Relaxed structures: I4/mmm Ba4Sb2O(101) on P3221 SiO2(10-10)

2 cells of Ba4Sb2O(101) on 4 of SiO2(10-10), with [010] along [0001]; the film is strained by +2.8% and +2.5% in the plane and −1.2% along its normal. The learned potential PET-MAD placed the film on the substrate, for up to three pairs of terminations. DFT then relaxed up to 6 Å on each side of the interface, with the rest of the substrate held and the rest of the film rigid, and the same atoms of each slab alone.

The interface (40 Ba, 130 O, 20 Sb and 60 Si atoms), relaxed in r2SCAN+rVV10:
250
Lattice="0 5.3827 0 -19.496 0 0 0 0 57.6" pbc="T T F"
O -18.512 3.945 6.592
O -13.638 3.945 6.592
O -8.764 3.945 6.592
O -3.89 3.945 6.592
O -16.743 0.761 6.83
O -11.87 0.761 6.83
O -6.995 0.761 6.83
O -2.122 0.761 6.83
Si -18.028 5.165 7.381
Si -13.154 5.165 7.381
Si -8.28 5.165 7.381
Si -3.406 5.165 7.381
Si -15.658 1.584 7.599
Si -10.784 1.584 7.599
Si -5.91 1.584 7.599
Si -1.036 1.584 7.599
O -19.09 1.032 7.688
O -14.216 1.032 7.688
O -9.342 1.032 7.688
O -4.468 1.032 7.688
O -15.938 2.802 8.543
O -11.064 2.802 8.543
O -6.19 2.802 8.543
O -1.316 2.802 8.543
O -17.526 4.863 8.945
O -12.652 4.863 8.945
O -7.778 4.863 8.945
O -2.904 4.863 8.945
Si -16.86 3.586 9.641
Si -11.986 3.586 9.641
Si -7.112 3.586 9.641
Si -2.238 3.586 9.641
O -17.87 2.469 10.216
O -12.996 2.469 10.216
O -8.122 2.469 10.216
O -3.248 2.469 10.216
O -15.924 4.16 10.827
O -11.05 4.16 10.827
O -6.176 4.16 10.827
O -1.302 4.16 10.827
O -14.964 1.18 11.35
O -10.09 1.18 11.35
O -5.216 1.18 11.35
O -0.342 1.18 11.35
Si -18.367 1.802 11.595
Si -13.493 1.802 11.595
Si -8.619 1.802 11.595
Si -3.745 1.802 11.595
Si -15.927 0 11.896
Si -11.053 0 11.896
Si -6.179 0 11.896
Si -1.305 0 11.896
O -17.404 0.604 12.122
O -12.53 0.604 12.122
O -7.656 0.604 12.122
O -2.782 0.604 12.122
O -18.389 2.984 12.69
O -13.515 2.984 12.69
O -8.641 2.984 12.69
O -3.767 2.984 12.69
O -15.384 4.779 13.288
O -10.51 4.779 13.288
O -5.636 4.779 13.288
O -0.762 4.779 13.288
Si -19.323 3.588 13.857
Si -14.449 3.588 13.857
Si -9.575 3.588 13.857
Si -4.701 3.588 13.857
O -15.384 2.398 14.425
O -10.51 2.398 14.425
O -5.636 2.398 14.425
O -0.762 2.398 14.425
O -18.389 4.193 15.023
O -13.515 4.193 15.023
O -8.641 4.193 15.023
O -3.767 4.193 15.023
O -17.404 1.19 15.591
O -12.53 1.19 15.591
O -7.656 1.19 15.591
O -2.782 1.19 15.591
Si -15.927 1.794 15.817
Si -11.053 1.794 15.817
Si -6.179 1.794 15.817
Si -1.305 1.794 15.817
Si -18.364 0 16.117
Si -13.49 0 16.117
Si -8.616 0 16.117
Si -3.742 0 16.117
O -14.967 0.604 16.343
O -10.093 0.604 16.343
O -5.219 0.604 16.343
O -0.345 0.604 16.343
O -15.952 2.984 16.911
O -11.078 2.984 16.911
O -6.204 2.984 16.911
O -1.33 2.984 16.911
O -17.821 4.779 17.509
O -12.947 4.779 17.509
O -8.073 4.779 17.509
O -3.199 4.779 17.509
Si -16.886 3.588 18.078
Si -12.012 3.588 18.078
Si -7.138 3.588 18.078
Si -2.264 3.588 18.078
O -17.821 2.398 18.646
O -12.947 2.398 18.646
O -8.073 2.398 18.646
O -3.199 2.398 18.646
O -15.952 4.193 19.244
O -11.078 4.193 19.244
O -6.204 4.193 19.244
O -1.33 4.193 19.244
O -14.967 1.19 19.812
O -10.093 1.19 19.812
O -5.219 1.19 19.812
O -0.345 1.19 19.812
Si -18.364 1.794 20.038
Si -13.49 1.794 20.038
Si -8.616 1.794 20.038
Si -3.742 1.794 20.038
Si -15.927 0 20.338
Si -11.053 0 20.338
Si -6.179 0 20.338
Si -1.305 0 20.338
O -17.404 0.604 20.564
O -12.53 0.604 20.564
O -7.656 0.604 20.564
O -2.782 0.604 20.564
O -18.389 2.984 21.132
O -13.515 2.984 21.132
O -8.641 2.984 21.132
O -3.767 2.984 21.132
O -15.376 4.774 21.728
O -10.503 4.796 21.736
O -5.627 4.769 21.726
O -0.714 4.83 21.727
Si -14.439 3.589 22.302
Si -9.608 3.563 22.263
Si -4.709 3.58 22.334
Si -19.241 3.672 22.31
O -10.573 2.339 22.688
O -15.312 2.388 22.911
O -0.703 2.569 22.966
O -5.684 2.521 23.093
O -18.258 4.283 23.421
O -13.523 4.139 23.496
O -8.664 4.064 23.464
O -3.784 4.207 23.502
O -2.726 1.198 23.652
O -12.487 1.019 23.942
O -17.309 1.232 23.863
O -7.495 0.951 24.105
Si -11.069 1.746 24.092
Si -1.329 1.812 24.215
Si -15.878 1.818 24.302
Si -3.618 0.118 24.437
Si -18.275 0.117 24.489
Si -6.196 1.834 24.479
O -10.033 0.611 24.648
Si -8.589 5.246 24.555
Si -13.467 5.307 24.604
O -0.335 0.59 24.676
O -14.931 0.592 24.858
O -5.024 0.776 24.938
O -11.145 2.942 25.159
O -1.703 2.709 25.498
O -15.954 2.934 25.491
O -6.478 2.795 25.759
O -2.852 5.142 25.817
O -18.481 2.506 25.92
O -17.647 5.005 25.92
O -12.972 4.594 25.997
O -8.347 4.591 26.005
Si -12.182 3.169 26.439
Si -17.297 3.427 26.38
O -13.075 1.88 26.614
Si -2.368 3.751 26.606
Si -7.66 3.327 26.883
O -8.647 2.135 27.199
Ba -10.512 0.451 27.334
O -3.659 3.121 27.253
Ba -0.241 1.323 27.497
O -1.197 4.192 27.606
O -11.274 3.441 27.714
Ba -4.602 0.933 27.801
Ba -14.746 0.668 27.87
Sb -16.945 3.306 28.923
Sb -7.151 4.416 29.216
Ba -10.044 2.553 29.858
Ba -0.653 4.452 30.095
Sb -2.567 1.836 30.848
Sb -12.312 5.148 30.793
Ba -6.022 2.085 31.666
Ba -15.59 4.735 31.795
Ba -18.874 2.106 32.444
O -9.12 2.11 32.441
O -18.868 4.801 32.441
Ba -9.126 4.797 32.444
Ba -12.223 2.139 33.306
Ba -2.474 4.831 33.306
Sb -15.669 2.106 34.227
Sb -5.921 4.798 34.227
Ba -8.382 2.103 34.937
Ba -18.13 4.794 34.937
Sb -1.09 2.106 35.644
Sb -10.838 4.797 35.644
Ba -4.539 2.072 36.568
Ba -14.287 4.763 36.568
Ba -17.38 2.106 37.43
O -7.626 2.11 37.427
O -17.374 4.801 37.427
Ba -7.632 4.797 37.43
Ba -10.729 2.139 38.292
Ba -0.981 4.831 38.292
Sb -14.175 2.106 39.213
Sb -4.427 4.798 39.213
Ba -6.888 2.103 39.923
Ba -16.636 4.794 39.923
Sb -19.093 2.106 40.63
Sb -9.345 4.797 40.63
Ba -3.045 2.072 41.554
Ba -12.793 4.763 41.554
Ba -15.886 2.106 42.416
O -6.133 2.11 42.413
O -15.881 4.801 42.413
Ba -6.138 4.797 42.416
Ba -9.235 2.139 43.278
Ba -18.983 4.831 43.278
Sb -12.681 2.106 44.199
Sb -2.933 4.798 44.199
Ba -5.394 2.103 44.909
Ba -15.142 4.794 44.909
Sb -17.599 2.106 45.616
Sb -7.851 4.797 45.616
Ba -1.72 2.105 46.63
Ba -11.468 4.797 46.63
Ba -14.326 2.107 47.381
Ba -4.578 4.798 47.381
O -4.275 2.106 47.474
O -14.023 4.797 47.474
Ba -7.931 2.105 48.074
Ba -17.679 4.796 48.074
Sb -11.251 2.106 49.374
Sb -1.502 4.797 49.374
Ba -4.265 2.103 50.046
Ba -14.013 4.795 50.046
Sb -16.29 2.107 50.157
Sb -6.542 4.799 50.157
Ba -19.435 2.104 50.998
Ba -9.687 4.795 50.998

The strained slab of I4/mmm Ba4Sb2O(101) alone (40 Ba, 10 O and 20 Sb atoms), relaxed in r2SCAN+rVV10:
70
Lattice="0 5.3827 0 -19.496 0 0 0 0 38.4" pbc="T T F"
Ba -10.091 1.369 7.472
Ba -0.343 4.06 7.472
O -19.142 1.029 7.722
O -9.393 3.721 7.723
Ba -16.882 1.212 8.711
Ba -7.134 3.903 8.711
Sb -13.226 1.304 9.278
Sb -3.478 3.995 9.278
Ba -1.262 1.318 9.817
Ba -11.01 4.009 9.817
Sb -8.334 1.216 10.623
Sb -18.081 3.907 10.623
Ba -4.798 1.258 11.541
Ba -14.546 3.949 11.541
Ba -11.522 1.274 12.383
O -1.78 1.27 12.38
O -11.528 3.961 12.38
Ba -1.774 3.965 12.383
Ba -18.173 1.24 13.245
Ba -8.425 3.932 13.245
Sb -14.727 1.274 14.166
Sb -4.979 3.965 14.166
Ba -2.518 1.277 14.876
Ba -12.266 3.968 14.876
Sb -9.81 1.274 15.583
Sb -0.062 3.966 15.583
Ba -6.361 1.308 16.507
Ba -16.109 3.999 16.507
Ba -13.016 1.274 17.369
O -3.273 1.27 17.366
O -13.021 3.961 17.366
Ba -3.268 3.965 17.369
Ba -0.171 1.24 18.232
Ba -9.919 3.932 18.232
Sb -16.221 1.274 19.153
Sb -6.473 3.965 19.153
Ba -4.012 1.277 19.862
Ba -13.76 3.968 19.862
Sb -11.303 1.274 20.569
Sb -1.555 3.966 20.569
Ba -7.854 1.308 21.493
Ba -17.602 3.999 21.493
Ba -14.509 1.274 22.355
O -4.767 1.27 22.352
O -14.515 3.961 22.352
Ba -4.761 3.965 22.355
Ba -1.664 1.24 23.218
Ba -11.413 3.932 23.218
Sb -17.714 1.274 24.139
Sb -7.966 3.965 24.139
Ba -5.505 1.277 24.848
Ba -15.254 3.968 24.848
Sb -12.797 1.274 25.555
Sb -3.049 3.966 25.555
Ba -9.18 1.274 26.569
Ba -18.928 3.966 26.569
Ba -16.07 1.273 27.32
Ba -6.322 3.964 27.32
O -6.624 1.274 27.413
O -16.372 3.965 27.413
Ba -2.969 1.275 28.013
Ba -12.717 3.966 28.013
Sb -19.145 1.274 29.313
Sb -9.397 3.966 29.313
Ba -6.635 1.276 29.985
Ba -16.383 3.968 29.985
Sb -14.106 1.272 30.096
Sb -4.358 3.964 30.096
Ba -10.96 1.276 30.937
Ba -1.212 3.967 30.937

The interface (40 Ba, 130 O, 20 Sb and 60 Si atoms), relaxed in r2SCAN+rVV10:
250
Lattice="0 5.3827 0 -19.496 0 0 0 0 60.48" pbc="T T F"
O -15.023 4.505 7.772
O -10.149 4.505 7.772
O -5.275 4.505 7.772
O -0.401 4.505 7.772
Si -14.653 3.753 9.023
Si -9.779 3.753 9.023
Si -4.905 3.753 9.023
Si -0.031 3.753 9.023
O -15.361 2.419 9.565
O -10.487 2.419 9.565
O -5.613 2.419 9.565
O -0.739 2.419 9.565
O -18.421 4.196 10.119
O -13.547 4.196 10.119
O -8.673 4.196 10.119
O -3.799 4.196 10.119
O -17.368 1.178 10.709
O -12.494 1.178 10.709
O -7.62 1.178 10.709
O -2.746 1.178 10.709
Si -15.901 1.794 10.955
Si -11.027 1.794 10.955
Si -6.153 1.794 10.955
Si -1.279 1.794 10.955
Si -18.336 5.38 11.231
Si -13.462 5.38 11.231
Si -8.588 5.38 11.231
Si -3.714 5.38 11.231
O -14.941 0.599 11.461
O -10.067 0.599 11.461
O -5.193 0.599 11.461
O -0.319 0.599 11.461
O -15.934 2.972 12.057
O -11.06 2.972 12.057
O -6.186 2.972 12.057
O -1.312 2.972 12.057
O -17.8 4.76 12.614
O -12.926 4.76 12.614
O -8.052 4.76 12.614
O -3.178 4.76 12.614
Si -16.877 3.579 13.218
Si -12.003 3.579 13.218
Si -7.129 3.579 13.218
Si -2.255 3.579 13.218
O -17.82 2.396 13.782
O -12.946 2.396 13.782
O -8.072 2.396 13.782
O -3.198 2.396 13.782
O -15.952 4.193 14.383
O -11.078 4.193 14.383
O -6.204 4.193 14.383
O -1.33 4.193 14.383
O -14.967 1.19 14.951
O -10.093 1.19 14.951
O -5.219 1.19 14.951
O -0.345 1.19 14.951
Si -18.364 1.794 15.177
Si -13.49 1.794 15.177
Si -8.616 1.794 15.177
Si -3.742 1.794 15.177
Si -15.927 0 15.477
Si -11.053 0 15.477
Si -6.179 0 15.477
Si -1.305 0 15.477
O -17.404 0.604 15.703
O -12.53 0.604 15.703
O -7.656 0.604 15.703
O -2.782 0.604 15.703
O -18.389 2.984 16.271
O -13.515 2.984 16.271
O -8.641 2.984 16.271
O -3.767 2.984 16.271
O -15.384 4.779 16.869
O -10.51 4.779 16.869
O -5.636 4.779 16.869
O -0.762 4.779 16.869
Si -19.323 3.588 17.437
Si -14.449 3.588 17.437
Si -9.575 3.588 17.437
Si -4.701 3.588 17.437
O -15.384 2.398 18.006
O -10.51 2.398 18.006
O -5.636 2.398 18.006
O -0.762 2.398 18.006
O -18.389 4.193 18.604
O -13.515 4.193 18.604
O -8.641 4.193 18.604
O -3.767 4.193 18.604
O -17.404 1.19 19.172
O -12.53 1.19 19.172
O -7.656 1.19 19.172
O -2.782 1.19 19.172
Si -15.927 1.794 19.398
Si -11.053 1.794 19.398
Si -6.179 1.794 19.398
Si -1.305 1.794 19.398
Si -18.364 0 19.698
Si -13.49 0 19.698
Si -8.616 0 19.698
Si -3.742 0 19.698
O -14.967 0.604 19.924
O -10.093 0.604 19.924
O -5.219 0.604 19.924
O -0.345 0.604 19.924
O -15.952 2.984 20.492
O -11.078 2.984 20.492
O -6.204 2.984 20.492
O -1.33 2.984 20.492
O -17.821 4.779 21.09
O -12.947 4.779 21.09
O -8.073 4.779 21.09
O -3.199 4.779 21.09
Si -16.886 3.588 21.658
Si -12.012 3.588 21.658
Si -7.138 3.588 21.658
Si -2.264 3.588 21.658
O -17.821 2.398 22.227
O -12.947 2.398 22.227
O -8.073 2.398 22.227
O -3.199 2.398 22.227
O -15.952 4.193 22.825
O -11.078 4.193 22.825
O -6.204 4.193 22.825
O -1.33 4.193 22.825
O -14.967 1.19 23.393
O -10.093 1.19 23.393
O -5.219 1.19 23.393
O -0.345 1.19 23.393
Si -18.364 1.794 23.619
Si -13.49 1.794 23.619
Si -8.616 1.794 23.619
Si -3.742 1.794 23.619
Si -15.912 0.002 23.922
Si -11.063 0.015 23.9
Si -1.305 0.008 23.895
Si -6.164 5.365 23.945
O -17.397 0.598 24.128
O -12.545 0.59 24.126
O -2.782 0.598 24.13
O -7.638 0.617 24.16
O -13.479 2.996 24.74
O -8.687 2.986 24.686
O -18.483 2.916 24.773
O -3.795 2.931 24.766
O -5.643 4.695 25.336
O -10.492 4.825 25.29
O -0.717 4.806 25.255
O -15.288 4.856 25.306
Si -9.751 3.487 25.774
Si -4.771 3.455 25.945
Si -19.386 3.603 25.918
Si -14.372 3.67 25.925
O -10.845 2.381 26.162
O -5.735 2.235 26.446
O -15.384 2.517 26.395
O -0.992 2.666 26.647
O -18.306 4.225 27.011
O -17.595 1.446 27.057
O -8.847 3.826 27.077
O -3.852 3.933 27.194
O -13.574 4.258 27.233
O -7.766 0.84 27.498
O -12.826 1.333 27.453
O -3.077 1.024 27.572
Si -11.311 1.872 27.643
Si -18.5 0.309 27.738
O -0.607 0.382 27.654
Si -16.134 1.929 27.673
Si -6.293 1.535 27.802
Si -1.599 1.659 27.796
O -10.32 0.572 27.938
Si -8.912 5.145 27.979
Si -13.713 0.203 28.21
O -15.31 0.58 28.174
Si -3.834 5.141 28.293
O -5.404 0.263 28.363
O -11.081 2.919 28.815
O -6.475 2.547 29.016
O -16.325 2.821 28.972
O -1.443 2.255 29.25
O -18.182 0.371 29.321
O -8.689 4.776 29.532
Ba -18.716 3.318 29.558
Ba -8.848 2.101 29.703
Ba -6.432 4.418 30.696
Sb -13.08 0.826 30.813
Sb -3.166 4.374 30.78
Ba -16.308 1.044 30.866
Ba -10.93 3.93 31.28
Ba -1.015 1.305 31.565
Sb -17.922 3.897 32.822
Sb -8.15 1.35 32.871
Ba -4.73 1.365 33.484
Ba -14.454 3.954 33.519
Ba -11.519 1.299 34.137
O -1.776 1.294 34.134
O -11.524 3.986 34.134
Ba -1.771 3.99 34.137
Ba -18.17 1.265 34.999
Ba -8.422 3.957 34.999
Sb -14.724 1.298 35.92
Sb -4.976 3.99 35.92
Ba -2.515 1.302 36.63
Ba -12.263 3.993 36.63
Sb -9.806 1.299 37.337
Sb -0.058 3.99 37.337
Ba -6.357 1.332 38.261
Ba -16.105 4.024 38.261
Ba -13.012 1.299 39.123
O -3.27 1.294 39.12
O -13.018 3.986 39.12
Ba -3.264 3.99 39.123
Ba -0.168 1.265 39.985
Ba -9.916 3.957 39.985
Sb -16.217 1.298 40.907
Sb -6.469 3.99 40.907
Ba -4.008 1.302 41.616
Ba -13.756 3.993 41.616
Sb -11.3 1.299 42.323
Sb -1.552 3.99 42.323
Ba -7.851 1.332 43.247
Ba -17.599 4.024 43.247
Ba -14.506 1.299 44.109
O -4.764 1.294 44.106
O -14.512 3.986 44.106
Ba -4.758 3.99 44.109
Ba -1.661 1.265 44.972
Ba -11.409 3.957 44.972
Sb -17.711 1.298 45.893
Sb -7.963 3.99 45.893
Ba -5.502 1.302 46.602
Ba -15.25 3.993 46.602
Sb -12.793 1.299 47.309
Sb -3.045 3.99 47.309
Ba -9.177 1.299 48.323
Ba -18.925 3.99 48.323
Ba -16.066 1.298 49.074
Ba -6.318 3.989 49.074
O -6.621 1.299 49.167
O -16.369 3.99 49.167
Ba -2.965 1.299 49.767
Ba -12.713 3.991 49.767
Sb -19.142 1.299 51.067
Sb -9.394 3.99 51.067
Ba -6.632 1.301 51.739
Ba -16.38 3.993 51.739
Sb -14.103 1.297 51.85
Sb -4.355 3.989 51.85
Ba -10.957 1.301 52.691
Ba -1.209 3.992 52.691

The interface (40 Ba, 130 O, 20 Sb and 60 Si atoms), relaxed in r2SCAN+rVV10:
250
Lattice="0 5.3827 0 -19.496 0 0 0 0 60.48" pbc="T T F"
O -15.023 4.505 7.399
O -10.149 4.505 7.399
O -5.275 4.505 7.399
O -0.401 4.505 7.399
Si -14.653 3.753 8.65
Si -9.779 3.753 8.65
Si -4.905 3.753 8.65
Si -0.031 3.753 8.65
O -15.361 2.419 9.192
O -10.487 2.419 9.192
O -5.613 2.419 9.192
O -0.739 2.419 9.192
O -18.421 4.196 9.746
O -13.547 4.196 9.746
O -8.673 4.196 9.746
O -3.799 4.196 9.746
O -17.368 1.178 10.336
O -12.494 1.178 10.336
O -7.62 1.178 10.336
O -2.746 1.178 10.336
Si -15.901 1.794 10.582
Si -11.027 1.794 10.582
Si -6.153 1.794 10.582
Si -1.279 1.794 10.582
Si -18.336 5.38 10.857
Si -13.462 5.38 10.857
Si -8.588 5.38 10.857
Si -3.714 5.38 10.857
O -14.941 0.599 11.088
O -10.067 0.599 11.088
O -5.193 0.599 11.088
O -0.319 0.599 11.088
O -15.934 2.972 11.684
O -11.06 2.972 11.684
O -6.186 2.972 11.684
O -1.312 2.972 11.684
O -17.8 4.76 12.241
O -12.926 4.76 12.241
O -8.052 4.76 12.241
O -3.178 4.76 12.241
Si -16.877 3.579 12.844
Si -12.003 3.579 12.844
Si -7.129 3.579 12.844
Si -2.255 3.579 12.844
O -17.82 2.396 13.409
O -12.946 2.396 13.409
O -8.072 2.396 13.409
O -3.198 2.396 13.409
O -15.952 4.193 14.009
O -11.078 4.193 14.009
O -6.204 4.193 14.009
O -1.33 4.193 14.009
O -14.967 1.19 14.577
O -10.093 1.19 14.577
O -5.219 1.19 14.577
O -0.345 1.19 14.577
Si -18.364 1.794 14.803
Si -13.49 1.794 14.803
Si -8.616 1.794 14.803
Si -3.742 1.794 14.803
Si -15.927 0 15.103
Si -11.053 0 15.103
Si -6.179 0 15.103
Si -1.305 0 15.103
O -17.404 0.604 15.329
O -12.53 0.604 15.329
O -7.656 0.604 15.329
O -2.782 0.604 15.329
O -18.389 2.984 15.898
O -13.515 2.984 15.898
O -8.641 2.984 15.898
O -3.767 2.984 15.898
O -15.384 4.779 16.496
O -10.51 4.779 16.496
O -5.636 4.779 16.496
O -0.762 4.779 16.496
Si -19.323 3.588 17.064
Si -14.449 3.588 17.064
Si -9.575 3.588 17.064
Si -4.701 3.588 17.064
O -15.384 2.398 17.632
O -10.51 2.398 17.632
O -5.636 2.398 17.632
O -0.762 2.398 17.632
O -18.389 4.193 18.23
O -13.515 4.193 18.23
O -8.641 4.193 18.23
O -3.767 4.193 18.23
O -17.404 1.19 18.798
O -12.53 1.19 18.798
O -7.656 1.19 18.798
O -2.782 1.19 18.798
Si -15.927 1.794 19.024
Si -11.053 1.794 19.024
Si -6.179 1.794 19.024
Si -1.305 1.794 19.024
Si -18.364 0 19.324
Si -13.49 0 19.324
Si -8.616 0 19.324
Si -3.742 0 19.324
O -14.967 0.604 19.55
O -10.093 0.604 19.55
O -5.219 0.604 19.55
O -0.345 0.604 19.55
O -15.952 2.984 20.119
O -11.078 2.984 20.119
O -6.204 2.984 20.119
O -1.33 2.984 20.119
O -17.821 4.779 20.716
O -12.947 4.779 20.716
O -8.073 4.779 20.716
O -3.199 4.779 20.716
Si -16.886 3.588 21.285
Si -12.012 3.588 21.285
Si -7.138 3.588 21.285
Si -2.264 3.588 21.285
O -17.821 2.398 21.853
O -12.947 2.398 21.853
O -8.073 2.398 21.853
O -3.199 2.398 21.853
O -15.952 4.193 22.451
O -11.078 4.193 22.451
O -6.204 4.193 22.451
O -1.33 4.193 22.451
O -14.967 1.19 23.019
O -10.093 1.19 23.019
O -5.219 1.19 23.019
O -0.345 1.19 23.019
Si -18.364 1.794 23.245
Si -13.49 1.794 23.245
Si -8.616 1.794 23.245
Si -3.742 1.794 23.245
Si -15.93 0.026 23.526
Si -6.18 0.024 23.526
Si -1.297 0.006 23.543
Si -11.048 5.38 23.547
O -17.408 0.575 23.736
O -12.542 0.589 23.708
O -7.653 0.583 23.749
O -2.8 0.591 23.728
O -13.588 2.974 24.319
O -3.887 2.985 24.308
O -18.487 2.94 24.404
O -8.752 2.905 24.411
O -10.551 4.749 24.922
O -0.759 4.818 24.915
O -15.236 4.869 24.981
O -5.502 4.885 25.002
Si -14.699 3.298 25.416
O -15.865 2.233 25.545
Si -4.923 3.314 25.476
Si -9.793 3.458 25.566
Si -0.006 3.538 25.575
O -6.043 2.207 25.727
O -1.161 2.459 25.896
O -10.916 2.368 25.97
O -13.007 0.905 26.402
O -3.332 1.175 26.46
Si -14.302 0.037 26.617
Si -4.535 0.169 26.562
O -18.003 1.202 26.733
O -13.97 3.851 26.75
O -4.13 3.992 26.717
O -8.934 3.962 26.815
O -18.769 4.11 26.896
O -8.17 1.053 27.054
Si -16.577 1.878 27.073
Si -11.643 1.55 27.2
Si -1.907 1.809 27.207
Si -6.753 1.776 27.274
O -15.491 0.624 27.46
O -5.682 0.52 27.586
O -0.991 0.525 27.607
Si -18.87 0.177 27.743
O -10.609 0.39 27.689
Si -9.043 5.243 27.864
O -16.311 3.062 28.029
O -6.522 2.985 28.194
O -2.298 2.783 28.37
O -12.217 2.305 28.451
Ba -4.728 3.774 29.617
Ba -14.597 2.216 29.68
Sb -18.112 0.666 30.117
Sb -8.409 4.708 30.246
Ba -1.075 3.667 30.495
Ba -10.864 1.808 30.621
Sb -3.613 1.162 31.625
Sb -13.351 4.655 31.651
Ba -6.88 1.485 32.563
Ba -16.576 4.276 32.674
Ba -0.509 1.286 33.194
Ba -10.263 4.348 33.25
O -10.509 1.718 33.313
O -0.739 3.935 33.262
Ba -3.314 4 34.101
Ba -13.063 1.679 34.167
Sb -16.72 1.502 35.027
Sb -6.971 4.194 35.027
Ba -9.432 1.499 35.736
Ba -19.18 4.19 35.736
Sb -2.141 1.502 36.443
Sb -11.889 4.193 36.443
Ba -5.59 1.468 37.368
Ba -15.338 4.159 37.368
Ba -18.431 1.502 38.229
O -8.677 1.506 38.227
O -18.425 4.197 38.227
Ba -8.683 4.193 38.229
Ba -11.78 1.535 39.092
Ba -2.032 4.227 39.092
Sb -15.226 1.502 40.013
Sb -5.478 4.194 40.013
Ba -7.939 1.499 40.722
Ba -17.687 4.19 40.722
Sb -0.647 1.502 41.429
Sb -10.396 4.193 41.429
Ba -4.096 1.468 42.354
Ba -13.844 4.159 42.354
Ba -16.937 1.502 43.215
O -7.184 1.506 43.213
O -16.932 4.197 43.213
Ba -7.189 4.193 43.215
Ba -10.286 1.535 44.078
Ba -0.538 4.227 44.078
Sb -13.732 1.502 44.999
Sb -3.984 4.194 44.999
Ba -6.445 1.499 45.709
Ba -16.193 4.19 45.709
Sb -18.65 1.502 46.416
Sb -8.902 4.193 46.416
Ba -2.603 1.468 47.34
Ba -12.351 4.159 47.34
Ba -15.444 1.502 48.202
O -5.69 1.506 48.199
O -15.438 4.197 48.199
Ba -5.696 4.193 48.202
Ba -8.731 1.495 49.048
Ba -18.479 4.186 49.048
Sb -12.248 1.492 49.985
Sb -2.5 4.183 49.985
Ba -5.208 1.5 50.772
Ba -14.956 4.191 50.772
Sb -17.143 1.502 51.307
Sb -7.395 4.193 51.307
Ba -1.352 1.493 51.937
Ba -11.1 4.184 51.937
O -3.623 1.481 52.859
O -13.371 4.172 52.859
Ba -14.037 1.5 53.088
Ba -4.289 4.192 53.088

The strained slab of I4/mmm Ba4Sb2O(101) alone (40 Ba, 10 O and 20 Sb atoms), relaxed in r2SCAN+rVV10:
70
Lattice="0 5.3827 0 -19.496 0 0 0 0 38.4" pbc="T T F"
Ba -14.908 1.475 7.476
Ba -5.16 4.167 7.476
Sb -18.068 1.477 8.294
Sb -8.32 4.169 8.294
Ba -10.632 1.477 8.437
Ba -0.884 4.169 8.437
Sb -3.623 1.475 9.102
Sb -13.371 4.167 9.102
Ba -6.973 1.478 10.37
Ba -16.721 4.169 10.37
O -10.579 1.477 11.012
O -0.831 4.168 11.012
Ba -0.55 1.477 11.081
Ba -10.298 4.168 11.081
Ba -13.146 1.475 11.85
Ba -3.398 4.166 11.85
Sb -16.774 1.48 12.858
Sb -7.026 4.171 12.858
Ba -9.487 1.476 13.568
Ba -19.235 4.168 13.568
Sb -2.195 1.479 14.275
Sb -11.943 4.17 14.275
Ba -5.644 1.445 15.199
Ba -15.392 4.137 15.199
Ba -18.485 1.479 16.061
O -8.731 1.484 16.058
O -18.479 4.175 16.058
Ba -8.737 4.17 16.061
Ba -11.834 1.513 16.923
Ba -2.086 4.204 16.923
Sb -15.28 1.48 17.845
Sb -5.532 4.171 17.845
Ba -7.993 1.476 18.554
Ba -17.741 4.168 18.554
Sb -0.702 1.479 19.261
Sb -10.45 4.17 19.261
Ba -4.15 1.445 20.185
Ba -13.898 4.137 20.185
Ba -16.991 1.479 21.047
O -7.238 1.484 21.044
O -16.986 4.175 21.044
Ba -7.244 4.17 21.047
Ba -10.34 1.513 21.91
Ba -0.592 4.204 21.91
Sb -13.786 1.48 22.831
Sb -4.038 4.171 22.831
Ba -6.499 1.476 23.54
Ba -16.247 4.168 23.54
Sb -18.704 1.479 24.247
Sb -8.956 4.17 24.247
Ba -2.657 1.445 25.171
Ba -12.405 4.137 25.171
Ba -15.498 1.479 26.033
O -5.744 1.484 26.03
O -15.492 4.175 26.03
Ba -5.75 4.17 26.033
Ba -8.785 1.472 26.879
Ba -18.533 4.164 26.879
Sb -12.303 1.469 27.817
Sb -2.554 4.161 27.817
Ba -5.262 1.477 28.603
Ba -15.01 4.168 28.603
Sb -17.197 1.479 29.139
Sb -7.449 4.17 29.139
Ba -1.406 1.47 29.769
Ba -11.154 4.162 29.769
O -3.677 1.458 30.691
O -13.425 4.15 30.691
Ba -14.091 1.478 30.919
Ba -4.343 4.169 30.919
